Relaxed structures: In0.8125Ga0.1875As/In0.8125Ga0.1875As0.625P0.375 on GaAs0.125Sb0.875(001)

Each layer is strained to the substrate's lattice, and an alloy is one quasirandom cell.

A superlattice of the two layers (As39Ga9In39P9), relaxed in r2SCAN:
96
Lattice="8.5588 0 0 0 8.5588 0 0 0 35.2064" pbc="T T T"
In 4.306 8.533 0.725
Ga 4.294 4.313 0.771
In 8.536 4.308 0.771
In 8.521 8.532 0.811
As 2.237 4.291 2.143
As 6.317 4.381 2.232
As 2.166 8.556 2.243
As 6.378 8.454 2.351
In 2.187 2.177 3.705
In 6.376 2.175 3.714
In 2.178 6.389 3.719
Ga 6.373 6.38 3.724
As 8.459 6.406 5.087
As 0.004 2.144 5.164
As 4.372 6.322 5.212
As 4.279 2.237 5.292
Ga 4.3 4.294 6.662
In 8.545 4.295 6.655
In 4.296 8.54 6.673
In 8.54 8.537 6.662
As 2.245 4.293 8.062
As 6.32 4.278 8.089
As 6.41 0.002 8.209
As 2.149 8.553 8.18
In 2.19 2.182 9.669
In 6.38 2.18 9.674
In 2.189 6.383 9.661
In 6.376 6.381 9.666
As 8.554 2.156 11.141
As 0.003 6.398 11.111
As 4.297 2.231 11.287
As 4.283 6.332 11.259
In 8.541 8.539 12.633
Ga 4.301 4.299 12.673
In 8.539 4.294 12.662
In 4.3 8.544 12.722
As 2.24 4.278 14.036
As 6.325 4.369 14.134
As 2.109 0.005 14.168
As 6.455 8.459 14.247
In 2.14 2.189 15.624
In 6.422 2.17 15.626
In 2.139 6.373 15.612
Ga 6.424 6.378 15.615
As 4.378 6.423 17.02
As 4.28 2.129 17.13
As 8.466 6.287 17.054
As 0 2.264 17.157
In 0.012 8.527 18.494
In 4.301 4.309 18.576
Ga 8.537 4.302 18.563
In 4.271 8.524 18.604
P 2.025 4.309 19.856
P 6.534 4.297 19.919
P 2.1 8.53 19.975
As 6.464 8.537 20.066
In 2.083 2.177 21.321
In 6.479 2.23 21.429
In 2.084 6.379 21.384
In 6.485 6.321 21.499
As 4.25 2.163 22.813
As 4.242 6.393 22.885
As 0.037 2.248 22.984
As 0.055 6.298 23.058
In 0.029 0.022 24.413
In 4.243 0.026 24.354
In 4.202 4.248 24.393
Ga 0.087 4.241 24.453
As 6.504 4.274 25.736
P 2.06 4.175 25.845
As 6.404 -0.001 25.858
As 2.146 0.105 25.96
Ga 2.146 2.232 27.276
In 6.404 2.181 27.313
In 2.138 6.337 27.272
In 6.411 6.374 27.318
P 4.155 2.184 28.6
As 0.108 2.248 28.73
P 4.256 6.39 28.696
As 0.016 6.317 28.83
In 4.193 0.033 30.03
In 4.246 4.259 30.113
In 0.073 0.032 30.187
Ga 0.029 4.255 30.196
P 6.504 4.25 31.435
As 6.363 0.027 31.531
P 2.05 4.265 31.514
P 2.188 0.018 31.622
In 6.41 6.342 32.929
In 2.151 2.179 33.027
In 6.408 2.216 32.992
In 2.149 6.385 32.965
As 8.547 6.431 34.445
As 8.537 2.131 34.515
As 4.29 6.295 34.5
As 4.301 2.268 34.572
